Relaxed structures from a DFT study of Cl on Cu's site at the extrinsic stacking fault on (111) in Cu (Fm-3m)

They can include metastable forms and reference structures, such as a clean host or a free molecule. Learned potentials proposed many of the starting structures, and made any amorphous part.

A guest at one site (ClCu155), relaxed in r2SCAN:
156
Lattice="7.5852 -4.3793 0 0 8.7586 0 0 0 26.8477" pbc="T T T"
Cu 7.584 -2.92 2.05
Cu 3.793 -0.73 2.05
Cu 2.528 1.46 2.048
Cu 5.058 1.459 2.05
Cu 1.264 3.65 2.05
Cu 3.793 3.65 2.05
Cu 1.263 8.028 2.05
Cu 5.057 -2.92 2.051
Cu 6.321 -0.73 2.05
Cu 6.321 3.65 2.05
Cu 0 5.839 2.051
Cu 2.528 5.839 2.05
Cu 6.321 -3.65 4.11
Cu 2.528 -1.46 4.108
Cu 5.057 -1.459 4.11
Cu 1.264 0.73 4.106
Cu 3.792 0.73 4.106
Cu 6.321 0.729 4.11
Cu 0 2.92 4.108
Cu 2.528 2.919 4.106
Cu 5.057 2.92 4.108
Cu 1.265 5.109 4.11
Cu 3.792 5.109 4.11
Cu 0 7.299 4.11
Cu 3.793 -2.19 6.167
Cu 6.32 -2.189 6.167
Cu 0.003 0.002 6.167
Cu 2.528 0.001 6.163
Cu 5.054 0.002 6.167
Cu 1.265 2.189 6.163
Cu 3.792 2.189 6.163
Cu 6.322 2.19 6.167
Cu -0.001 4.38 6.167
Cu 2.528 4.376 6.167
Cu 5.057 4.38 6.167
Cu 1.264 6.568 6.167
Cu 5.057 -2.92 8.231
Cu 7.579 -2.91 8.219
Cu 3.788 -0.74 8.219
Cu 6.313 -0.725 8.225
Cu 2.528 1.46 8.224
Cu 5.063 1.469 8.219
Cu 1.253 3.651 8.219
Cu 3.804 3.651 8.219
Cu 6.329 3.654 8.225
Cu 0 5.839 8.231
Cu 2.528 5.83 8.225
Cu 1.269 8.018 8.219
Cu 1.226 0.708 10.234
Cu 3.83 0.708 10.234
Cu 2.528 2.963 10.234
Cu 6.317 -3.647 10.301
Cu 5.057 -1.464 10.301
Cu 7.579 -1.456 10.295
Cu 6.324 0.732 10.301
Cu 5.063 2.923 10.295
Cu 1.26 5.111 10.301
Cu 3.796 5.111 10.301
Cu 0 7.295 10.301
Cu 2.528 7.292 10.295
Cu 5.057 -2.92 12.387
Cu 7.515 -2.92 12.387
Cu 3.828 -0.791 12.387
Cu 6.321 -0.73 12.387
Cl 2.528 1.46 12.387
Cu 5.127 1.46 12.387
Cu 6.321 3.649 12.387
Cu 1.229 3.711 12.387
Cu 3.828 3.711 12.387
Cu 0 5.839 12.387
Cu 2.528 5.839 12.387
Cu 1.229 7.968 12.387
Cu 3.796 -2.192 14.472
Cu 6.317 -2.192 14.472
Cu 2.528 -0.044 14.539
Cu 5.063 -0.004 14.478
Cu 1.226 2.211 14.539
Cu 3.83 2.211 14.539
Cu 6.324 2.187 14.472
Cu 0 4.383 14.472
Cu 2.528 4.387 14.478
Cu 5.057 4.383 14.472
Cu 7.579 4.376 14.478
Cu 1.26 6.567 14.472
Cu 5.057 -2.92 16.542
Cu 6.329 -0.734 16.548
Cu 2.528 1.46 16.549
Cu 6.313 3.645 16.548
Cu 0 5.839 16.542
Cu 2.528 5.848 16.548
Cu 7.579 -2.929 16.554
Cu 3.804 -0.731 16.554
Cu 5.063 1.451 16.554
Cu 1.269 3.66 16.554
Cu 3.788 3.66 16.554
Cu 1.253 8.028 16.554
Cu 6.32 -3.65 18.606
Cu 2.528 -1.457 18.606
Cu 5.057 -1.46 18.606
Cu 1.265 0.73 18.61
Cu 3.792 0.73 18.61
Cu 6.322 0.73 18.606
Cu 0.003 2.918 18.606
Cu 2.528 2.918 18.61
Cu 5.054 2.918 18.606
Cu 1.264 5.11 18.606
Cu 3.793 5.11 18.606
Cu -0.001 7.299 18.606
Cu 3.792 -2.19 20.663
Cu 6.321 -2.189 20.663
Cu 0 0 20.665
Cu 2.528 0 20.667
Cu 5.057 0 20.665
Cu 1.264 2.19 20.667
Cu 3.792 2.19 20.667
Cu 6.321 2.19 20.663
Cu 0 4.379 20.663
Cu 2.528 4.38 20.665
Cu 5.057 4.379 20.663
Cu 1.265 6.569 20.663
Cu 5.057 -2.92 22.722
Cu 7.584 -2.919 22.723
Cu 3.793 -0.731 22.723
Cu 6.321 -0.73 22.723
Cu 2.528 1.46 22.725
Cu 5.058 1.46 22.723
Cu 6.321 3.649 22.723
Cu 1.263 3.65 22.723
Cu 3.793 3.65 22.723
Cu 0 5.839 22.722
Cu 2.528 5.839 22.723
Cu 1.264 8.028 22.723
Cu 6.321 -3.65 24.781
Cu 5.057 -1.46 24.781
Cu 7.584 -1.459 24.782
Cu 1.263 0.729 24.781
Cu 3.793 0.729 24.781
Cu 6.321 0.73 24.781
Cu 2.528 2.92 24.781
Cu 5.058 2.92 24.782
Cu 1.264 5.11 24.781
Cu 3.792 5.11 24.781
Cu 0 7.299 24.781
Cu 2.528 7.298 24.782
Cu 3.792 -2.19 26.84
Cu 6.321 -2.189 26.84
Cu 2.528 -0.001 26.839
Cu 5.058 -0.001 26.839
Cu 1.263 2.19 26.839
Cu 3.793 2.19 26.839
Cu 6.321 2.19 26.84
Cu 0 4.379 26.84
Cu 2.528 4.38 26.839
Cu 5.057 4.379 26.84
Cu 7.584 4.379 26.839
Cu 1.264 6.568 26.84

A guest at one site (ClCu155), relaxed in r2SCAN:
156
Lattice="7.5852 -4.3793 0 0 8.7586 0 0 0 26.8477" pbc="T T T"
Cu 5.057 -2.918 2.044
Cu 1.264 -0.73 2.042
Cu 3.791 -0.729 2.044
Cu 6.32 -0.73 2.044
Cu 0 1.46 2.042
Cu 2.529 1.46 2.042
Cu 5.057 1.461 2.044
Cu 1.264 3.648 2.044
Cu 3.794 3.649 2.044
Cu 6.322 3.65 2.044
Cu 0.001 5.838 2.044
Cu 2.527 5.838 2.044
Cu 6.321 -3.648 4.102
Cu 5.053 -1.457 4.102
Cu 7.584 -1.46 4.102
Cu 1.264 0.73 4.098
Cu 3.793 0.731 4.102
Cu 6.321 0.73 4.103
Cu 2.529 2.919 4.102
Cu 5.061 2.922 4.102
Cu 1.264 5.105 4.102
Cu 3.793 5.109 4.103
Cu 0.001 7.298 4.102
Cu 2.528 7.298 4.102
Cu 6.308 -2.182 6.149
Cu 3.806 2.197 6.149
Cu 1.264 6.554 6.149
Cu 2.531 -0.002 6.156
Cu 5.057 0.002 6.167
Cu 7.583 -0.001 6.167
Cu 1.264 2.193 6.156
Cu 6.322 2.188 6.167
Cu 2.53 4.379 6.167
Cu 5.056 4.381 6.167
Cu 7.582 4.378 6.156
Cu 3.791 6.568 6.167
Cu 7.547 -2.898 8.168
Cu 3.795 -0.731 8.233
Cu 6.318 -0.727 8.23
Cu 2.567 1.482 8.168
Cu 5.061 1.461 8.23
Cu 7.584 1.455 8.23
Cu 6.318 3.648 8.233
Cu 1.264 3.653 8.233
Cu 3.796 3.652 8.23
Cu 2.529 5.835 8.23
Cu 5.053 5.84 8.23
Cu 1.264 7.985 8.168
Cu 5.051 -1.456 10.319
Cu 7.542 -1.399 10.319
Cl 1.264 0.73 10.312
Cu 3.867 0.737 10.319
Cu 6.321 0.73 10.32
Cu 5.063 2.923 10.319
Cu 7.554 2.851 10.319
Cu 2.572 2.981 10.319
Cu 1.264 5.102 10.319
Cu 3.793 5.109 10.32
Cu 6.246 5.116 10.319
Cu 2.56 7.231 10.319
Cu 3.794 -0.731 12.403
Cu 6.318 -0.727 12.407
Cu 5.061 1.461 12.407
Cu 7.584 1.455 12.407
Cu 6.319 3.648 12.403
Cu 1.264 3.651 12.403
Cu 3.796 3.652 12.407
Cu 2.529 5.835 12.407
Cu 5.053 5.84 12.407
Cu 7.547 -2.898 12.467
Cu 2.566 1.482 12.467
Cu 1.264 7.985 12.467
Cu 6.31 -2.183 14.494
Cu 2.532 -0.002 14.483
Cu 5.058 0.001 14.474
Cu 7.584 0.001 14.474
Cu 1.264 2.194 14.483
Cu 3.804 2.196 14.494
Cu 6.321 2.188 14.474
Cu 2.53 4.38 14.474
Cu 5.055 4.38 14.474
Cu 7.582 4.377 14.483
Cu 1.264 6.556 14.494
Cu 3.793 6.567 14.474
Cu 1.264 -0.73 16.546
Cu 3.793 -0.73 16.54
Cu 6.323 -0.729 16.545
Cu 0 1.46 16.546
Cu 2.528 1.46 16.546
Cu 5.056 1.457 16.545
Cu 7.583 1.461 16.545
Cu 1.264 3.649 16.54
Cu 6.321 3.649 16.54
Cu 3.79 3.65 16.545
Cu 2.53 5.841 16.545
Cu 5.057 5.837 16.545
Cu 6.322 -3.65 18.602
Cu 2.528 -1.459 18.602
Cu 5.056 -1.46 18.599
Cu 1.264 0.73 18.604
Cu 3.792 0.729 18.602
Cu 6.321 0.73 18.601
Cu 0.001 2.919 18.602
Cu 2.528 2.919 18.602
Cu 5.057 2.92 18.599
Cu 1.264 5.109 18.599
Cu 3.793 5.109 18.601
Cu 0 7.3 18.602
Cu 3.792 -2.19 20.659
Cu 6.32 -2.189 20.659
Cu 0 0 20.661
Cu 2.529 0 20.661
Cu 5.057 0 20.659
Cu 1.264 2.19 20.661
Cu 3.794 2.19 20.659
Cu 6.321 2.19 20.659
Cu 0 4.379 20.659
Cu 2.529 4.379 20.659
Cu 5.057 4.379 20.659
Cu 1.264 6.568 20.659
Cu 5.056 -2.919 22.717
Cu 7.584 -2.919 22.717
Cu 3.793 -0.73 22.716
Cu 6.32 -0.73 22.717
Cu 2.53 1.461 22.717
Cu 5.057 1.46 22.717
Cu 1.264 3.65 22.716
Cu 3.793 3.65 22.717
Cu 6.321 3.649 22.716
Cu 0 5.838 22.717
Cu 2.528 5.838 22.717
Cu 1.264 8.027 22.717
Cu 6.32 -3.65 24.775
Cu 2.529 -1.46 24.775
Cu 5.056 -1.46 24.776
Cu 1.264 0.73 24.774
Cu 3.793 0.73 24.775
Cu 6.321 0.73 24.776
Cu 0 2.92 24.775
Cu 2.529 2.92 24.775
Cu 5.057 2.92 24.776
Cu 1.264 5.109 24.776
Cu 3.793 5.109 24.776
Cu 0 7.298 24.775
Cu 3.792 -2.189 26.834
Cu 6.32 -2.189 26.833
Cu 0 0 26.832
Cu 2.529 0 26.832
Cu 5.056 0 26.834
Cu 1.264 2.19 26.832
Cu 3.793 2.19 26.833
Cu 6.321 2.19 26.834
Cu 0 4.379 26.834
Cu 2.528 4.379 26.834
Cu 5.057 4.38 26.834
Cu 1.264 6.568 26.833

A guest at one site (ClCu155), relaxed in r2SCAN:
156
Lattice="7.5852 -4.3793 0 0 8.7586 0 0 0 26.8477" pbc="T T T"
Cu 5.057 -2.92 2.036
Cu 1.265 -0.731 2.038
Cu 3.792 -0.731 2.038
Cu 6.316 -0.727 2.037
Cu 0 1.461 2.038
Cu 2.528 1.46 2.033
Cu 5.057 1.461 2.038
Cu 1.263 3.649 2.038
Cu 3.794 3.649 2.038
Cu 6.326 3.652 2.037
Cu 0 5.839 2.036
Cu 2.528 5.834 2.037
Cu 6.32 -3.648 4.102
Cu 5.056 -1.462 4.102
Cu 7.571 -1.452 4.084
Cu 1.262 0.728 4.092
Cu 3.795 0.728 4.092
Cu 6.322 0.731 4.102
Cu 2.528 2.923 4.092
Cu 5.071 2.928 4.084
Cu 1.262 5.11 4.102
Cu 3.794 5.11 4.102
Cu 0.001 7.297 4.102
Cu 2.528 7.283 4.084
Cu 2.528 -0.041 6.104
Cu 1.229 2.21 6.104
Cu 3.828 2.21 6.104
Cu 6.318 -2.189 6.168
Cu 5.06 -0.002 6.166
Cu 7.584 0.002 6.168
Cu 6.324 2.19 6.168
Cu 2.528 4.383 6.166
Cu 5.058 4.382 6.168
Cu 7.582 4.377 6.166
Cu 1.263 6.566 6.168
Cu 3.794 6.566 6.168
Cu 5.057 -2.92 8.249
Cu 7.514 -2.917 8.247
Cu 3.826 -0.793 8.247
Cu 5.128 1.462 8.247
Cu 1.227 3.71 8.247
Cu 3.83 3.71 8.247
Cu 0 5.839 8.249
Cu 1.23 7.966 8.247
Cu 6.319 -0.729 8.25
Cl 2.528 1.46 8.317
Cu 6.323 3.65 8.25
Cu 2.528 5.837 8.25
Cu 6.318 -3.646 10.336
Cu 5.055 -1.464 10.336
Cu 7.575 -1.454 10.344
Cu 6.324 0.733 10.336
Cu 5.067 2.925 10.344
Cu 1.26 5.11 10.336
Cu 3.797 5.11 10.336
Cu 0.001 7.294 10.336
Cu 2.528 7.287 10.344
Cu 1.223 0.706 10.408
Cu 3.834 0.706 10.408
Cu 2.528 2.967 10.408
Cu 5.057 -2.92 12.406
Cu 7.579 -2.91 12.417
Cu 3.788 -0.74 12.417
Cu 6.312 -0.725 12.412
Cu 2.528 1.46 12.414
Cu 5.063 1.469 12.417
Cu 1.253 3.65 12.417
Cu 3.804 3.65 12.417
Cu 6.33 3.655 12.412
Cu 0 5.839 12.406
Cu 2.528 5.829 12.412
Cu 1.269 8.019 12.417
Cu 3.793 -2.19 14.473
Cu 6.321 -2.19 14.473
Cu 0.003 0.002 14.474
Cu 2.528 0.001 14.479
Cu 5.054 0.002 14.474
Cu 1.265 2.189 14.479
Cu 3.792 2.189 14.479
Cu 6.321 2.19 14.473
Cu 0 4.379 14.473
Cu 2.528 4.376 14.474
Cu 5.057 4.379 14.473
Cu 1.264 6.569 14.473
Cu 5.057 -2.92 16.536
Cu 1.264 -0.73 16.539
Cu 3.792 -0.73 16.539
Cu 6.321 -0.73 16.535
Cu 0 1.46 16.539
Cu 2.528 1.46 16.54
Cu 5.057 1.46 16.539
Cu 1.264 3.649 16.539
Cu 3.793 3.649 16.539
Cu 6.321 3.65 16.535
Cu 0 5.839 16.536
Cu 2.528 5.839 16.535
Cu 6.321 -3.649 18.595
Cu 5.056 -1.46 18.595
Cu 7.584 -1.459 18.594
Cu 1.264 0.73 18.596
Cu 3.793 0.73 18.596
Cu 6.321 0.73 18.595
Cu 2.528 2.92 18.596
Cu 5.058 2.92 18.594
Cu 1.264 5.109 18.595
Cu 3.793 5.109 18.595
Cu 0 7.299 18.595
Cu 2.528 7.297 18.594
Cu 6.321 -2.189 20.653
Cu 2.528 -0.002 20.652
Cu 5.058 0 20.652
Cu 7.584 0 20.653
Cu 1.263 2.19 20.652
Cu 3.794 2.19 20.652
Cu 6.321 2.191 20.653
Cu 2.528 4.38 20.652
Cu 5.058 4.379 20.653
Cu 7.584 4.379 20.652
Cu 1.265 6.568 20.653
Cu 3.792 6.568 20.653
Cu 5.057 -2.92 22.711
Cu 7.584 -2.92 22.71
Cu 3.793 -0.731 22.71
Cu 6.321 -0.73 22.711
Cu 2.528 1.46 22.708
Cu 5.058 1.46 22.71
Cu 6.321 3.649 22.711
Cu 1.264 3.65 22.71
Cu 3.793 3.65 22.71
Cu 0 5.839 22.711
Cu 2.528 5.839 22.711
Cu 1.264 8.028 22.71
Cu 6.321 -3.649 24.77
Cu 2.528 -1.46 24.768
Cu 5.057 -1.459 24.77
Cu 1.265 0.73 24.767
Cu 3.792 0.73 24.767
Cu 6.321 0.73 24.77
Cu 0 2.92 24.768
Cu 2.528 2.919 24.767
Cu 5.057 2.92 24.768
Cu 1.264 5.109 24.77
Cu 3.792 5.109 24.77
Cu 0 7.299 24.77
Cu 6.321 -2.188 26.827
Cu 0.002 0.001 26.826
Cu 2.528 0 26.826
Cu 5.055 0.001 26.826
Cu 7.584 -0.001 26.827
Cu 1.264 2.19 26.826
Cu 3.793 2.19 26.826
Cu 6.321 2.191 26.827
Cu 2.528 4.377 26.826
Cu 5.058 4.379 26.827
Cu 1.265 6.568 26.827
Cu 3.791 6.568 26.827

A guest at one site (ClCu155), relaxed in r2SCAN:
156
Lattice="7.5852 -4.3793 0 0 8.7586 0 0 0 26.8477" pbc="T T T"
Cu 5.057 -2.92 2.059
Cu 7.513 -2.92 2.059
Cu 3.829 -0.793 2.059
Cu 6.321 -0.73 2.059
Cl 2.528 1.46 2.061
Cu 5.129 1.46 2.059
Cu 6.321 3.649 2.059
Cu 1.228 3.712 2.059
Cu 3.829 3.712 2.059
Cu 0 5.839 2.059
Cu 2.528 5.839 2.059
Cu 1.228 7.966 2.059
Cu 5.058 -1.463 4.142
Cu 7.579 -1.456 4.144
Cu 6.324 0.731 4.142
Cu 5.063 2.923 4.144
Cu 7.584 2.916 4.142
Cu 1.262 5.111 4.142
Cu 3.795 5.111 4.142
Cu 6.318 5.11 4.142
Cu 2.528 7.292 4.144
Cu 1.226 0.708 4.208
Cu 3.831 0.708 4.208
Cu 2.528 2.964 4.208
Cu 3.795 -2.19 6.208
Cu 6.32 -2.191 6.208
Cu 2.528 -0.003 6.219
Cu 5.071 -0.008 6.226
Cu 1.261 2.191 6.219
Cu 3.796 2.191 6.219
Cu 6.322 2.188 6.208
Cu 0.001 4.381 6.208
Cu 2.528 4.396 6.226
Cu 5.056 4.381 6.208
Cu 7.571 4.371 6.226
Cu 1.262 6.569 6.208
Cu 5.057 -2.92 8.272
Cu 1.263 -0.73 8.272
Cu 3.794 -0.73 8.272
Cu 6.326 -0.733 8.271
Cu 0 1.458 8.272
Cu 2.528 1.46 8.275
Cu 5.057 1.458 8.272
Cu 6.316 3.647 8.271
Cu 1.265 3.65 8.272
Cu 3.792 3.65 8.272
Cu 0 5.839 8.272
Cu 2.528 5.845 8.271
Cu 2.528 -1.458 10.335
Cu 5.059 -1.459 10.334
Cu 1.264 0.73 10.335
Cu 3.793 0.73 10.335
Cu 6.321 0.728 10.334
Cu 0.002 2.919 10.335
Cu 2.528 2.92 10.335
Cu 5.055 2.919 10.335
Cu 7.583 2.92 10.334
Cu 1.265 5.11 10.334
Cu 3.791 5.11 10.334
Cu 6.321 5.107 10.334
Cu 5.057 -2.92 12.397
Cu 7.584 -2.92 12.396
Cu 3.794 -0.73 12.396
Cu 6.322 -0.731 12.397
Cu 2.528 1.46 12.396
Cu 5.058 1.459 12.396
Cu 6.32 3.649 12.397
Cu 1.264 3.651 12.396
Cu 3.793 3.651 12.396
Cu 0 5.839 12.397
Cu 2.528 5.841 12.397
Cu 1.263 8.028 12.396
Cu 3.792 -2.19 14.458
Cu 6.321 -2.189 14.458
Cu 2.528 -0.001 14.456
Cu 5.058 -0.001 14.457
Cu 1.263 2.19 14.456
Cu 3.794 2.19 14.456
Cu 6.321 2.19 14.458
Cu -0.001 4.379 14.458
Cu 2.528 4.381 14.457
Cu 5.057 4.379 14.458
Cu 7.584 4.379 14.457
Cu 1.265 6.568 14.458
Cu 5.057 -2.92 16.521
Cu 1.264 -0.73 16.52
Cu 3.793 -0.73 16.52
Cu 6.321 -0.73 16.521
Cu -0.001 1.46 16.52
Cu 2.528 1.46 16.517
Cu 5.057 1.46 16.52
Cu 1.264 3.65 16.52
Cu 3.793 3.65 16.52
Cu 6.321 3.65 16.521
Cu 0 5.839 16.521
Cu 2.528 5.839 16.521
Cu 6.321 -3.649 18.578
Cu 2.528 -1.46 18.576
Cu 5.056 -1.459 18.578
Cu 1.264 0.73 18.575
Cu 3.792 0.73 18.575
Cu 6.321 0.73 18.578
Cu 0 2.92 18.576
Cu 2.528 2.919 18.575
Cu 5.057 2.92 18.576
Cu 1.264 5.109 18.578
Cu 3.792 5.109 18.578
Cu 0 7.299 18.578
Cu 6.321 -2.188 20.635
Cu 0.002 0.001 20.634
Cu 2.528 0 20.633
Cu 5.055 0.001 20.634
Cu 7.584 -0.001 20.635
Cu 1.264 2.19 20.633
Cu 3.793 2.19 20.633
Cu 6.321 2.191 20.635
Cu 2.528 4.377 20.634
Cu 5.058 4.379 20.635
Cu 1.265 6.568 20.635
Cu 3.791 6.568 20.635
Cu 5.057 -2.92 22.692
Cu 1.265 -0.731 22.692
Cu 3.792 -0.731 22.692
Cu 6.316 -0.727 22.693
Cu 0 1.461 22.692
Cu 2.528 1.46 22.688
Cu 5.057 1.461 22.692
Cu 1.263 3.649 22.692
Cu 3.794 3.649 22.692
Cu 6.326 3.652 22.693
Cu 0 5.839 22.692
Cu 2.528 5.833 22.693
Cu 7.571 -1.452 24.739
Cu 1.261 0.728 24.746
Cu 3.795 0.728 24.746
Cu 2.528 2.923 24.746
Cu 5.071 2.928 24.739
Cu 2.528 7.282 24.739
Cu 6.32 -3.648 24.757
Cu 5.056 -1.462 24.757
Cu 6.322 0.732 24.757
Cu 1.262 5.109 24.757
Cu 3.795 5.109 24.757
Cu 0.001 7.297 24.757
Cu 6.318 -2.19 26.823
Cu 2.528 -0.044 26.756
Cu 5.063 -0.003 26.821
Cu 7.584 0.003 26.823
Cu 1.226 2.212 26.756
Cu 3.831 2.212 26.756
Cu 6.324 2.189 26.823
Cu 2.528 4.386 26.821
Cu 5.058 4.382 26.823
Cu 7.579 4.376 26.821
Cu 1.262 6.567 26.823
Cu 3.795 6.567 26.823

A guest at one site (ClCu155), relaxed in r2SCAN:
156
Lattice="7.5852 -4.3793 0 0 8.7586 0 0 0 26.8477" pbc="T T T"
Cu 5.051 -2.916 2.081
Cu 1.303 -0.752 2.145
Cu 3.796 -0.729 2.079
Cu 6.319 -0.727 2.079
Cu 0 1.504 2.145
Cu 2.535 1.463 2.081
Cu 5.056 1.457 2.079
Cu 6.283 3.627 2.145
Cu 1.267 3.652 2.079
Cu 3.789 3.65 2.079
Cu 0 5.832 2.081
Cu 2.529 5.836 2.079
Cu 5.058 -1.458 4.145
Cu 3.794 0.728 4.145
Cu 6.319 0.73 4.145
Cu 2.527 2.921 4.145
Cu 1.266 5.109 4.145
Cu 3.792 5.107 4.145
Cu 6.318 -3.648 4.156
Cu 2.543 -1.468 4.163
Cu 1.267 0.732 4.156
Cu 0 2.936 4.163
Cu 5.043 2.911 4.163
Cu 0 7.295 4.156
Cu 3.797 -2.192 6.209
Cu 6.322 -2.189 6.209
Cu 0 0 6.214
Cu 2.529 -0.001 6.209
Cu 5.057 0 6.21
Cu 1.263 2.191 6.209
Cu 3.788 2.187 6.209
Cu 6.32 2.19 6.209
Cu 0 4.385 6.209
Cu 2.528 4.379 6.21
Cu 5.056 4.378 6.209
Cu 1.266 6.569 6.209
Cu 5.058 -2.92 8.266
Cu 1.265 -0.73 8.267
Cu 3.793 -0.731 8.266
Cu 6.322 -0.729 8.266
Cu 0 1.46 8.267
Cu 2.527 1.459 8.266
Cu 5.055 1.46 8.266
Cu 3.792 3.648 8.266
Cu 6.321 3.649 8.267
Cu 1.263 3.65 8.266
Cu 0 5.841 8.266
Cu 2.53 5.84 8.266
Cu 6.321 -3.65 10.33
Cu 2.529 -1.46 10.33
Cu 5.058 -1.46 10.328
Cu 1.264 0.73 10.33
Cu 3.792 0.729 10.328
Cu 6.321 0.731 10.328
Cu 0 2.92 10.33
Cu 2.528 2.919 10.328
Cu 5.056 2.919 10.33
Cu 1.264 5.11 10.328
Cu 3.793 5.109 10.328
Cu 0 7.299 10.33
Cu 5.056 -2.919 12.389
Cu 1.265 -0.731 12.39
Cu 3.793 -0.731 12.39
Cu 6.321 -0.729 12.39
Cu 0 1.461 12.39
Cu 2.529 1.46 12.389
Cu 5.056 1.46 12.39
Cu 3.792 3.649 12.39
Cu 6.32 3.649 12.39
Cu 1.264 3.651 12.39
Cu 0 5.838 12.389
Cu 2.53 5.839 12.39
Cu 0 0 14.449
Cu 3.793 -2.19 14.452
Cu 6.32 -2.189 14.45
Cu 2.529 0 14.45
Cu 5.057 0 14.452
Cu 1.265 2.19 14.45
Cu 3.793 2.19 14.452
Cu 6.321 2.189 14.45
Cu 0 4.379 14.452
Cu 2.528 4.379 14.452
Cu 5.056 4.379 14.45
Cu 1.265 6.568 14.45
Cu 5.056 -2.919 16.513
Cu 1.264 -0.73 16.512
Cu 3.792 -0.73 16.514
Cu 6.321 -0.73 16.514
Cu 0 1.46 16.512
Cu 2.529 1.46 16.513
Cu 5.057 1.46 16.514
Cu 1.264 3.649 16.514
Cu 3.793 3.65 16.514
Cu 6.321 3.649 16.512
Cu 0 5.839 16.513
Cu 2.528 5.839 16.514
Cu 6.321 -3.649 18.569
Cu 2.527 -1.459 18.57
Cu 5.055 -1.46 18.57
Cu 1.264 0.73 18.569
Cu 3.793 0.731 18.57
Cu 6.322 0.729 18.57
Cu 0 2.917 18.57
Cu 2.53 2.919 18.57
Cu 5.059 2.921 18.57
Cu 1.263 5.108 18.57
Cu 3.792 5.111 18.57
Cu 0 7.298 18.569
Cu 3.788 -2.187 20.628
Cu 6.32 -2.19 20.628
Cu 0 0 20.624
Cu 2.529 0.001 20.628
Cu 5.057 0 20.627
Cu 1.265 2.189 20.628
Cu 3.797 2.192 20.628
Cu 6.322 2.189 20.628
Cu 0 4.374 20.628
Cu 2.528 4.379 20.627
Cu 5.056 4.381 20.628
Cu 1.263 6.568 20.628
Cu 5.043 -2.911 22.674
Cu 1.267 -0.732 22.681
Cu 3.794 -0.728 22.692
Cu 6.319 -0.73 22.692
Cu 0 1.463 22.681
Cu 2.542 1.468 22.674
Cu 5.058 1.458 22.692
Cu 1.266 3.65 22.692
Cu 6.318 3.648 22.681
Cu 3.791 3.651 22.692
Cu 0 5.823 22.674
Cu 2.527 5.837 22.692
Cu 6.282 -3.627 24.692
Cu 1.303 0.752 24.692
Cu 0 7.254 24.692
Cu 2.535 -1.463 24.756
Cu 5.056 -1.456 24.759
Cu 3.796 0.729 24.759
Cu 6.319 0.727 24.759
Cu 0 2.927 24.756
Cu 2.529 2.923 24.759
Cu 5.05 2.916 24.756
Cu 1.267 5.107 24.759
Cu 3.789 5.108 24.759
Cu 3.793 -2.19 26.842
Cu 6.285 -2.127 26.842
Cl 0 0 26.842
Cu 2.6 0 26.842
Cu 5.057 0 26.843
Cu 6.285 2.127 26.842
Cu 3.793 2.19 26.842
Cu 1.3 2.252 26.842
Cu 0 4.379 26.842
Cu 2.528 4.379 26.843
Cu 4.985 4.379 26.842
Cu 1.3 6.507 26.842
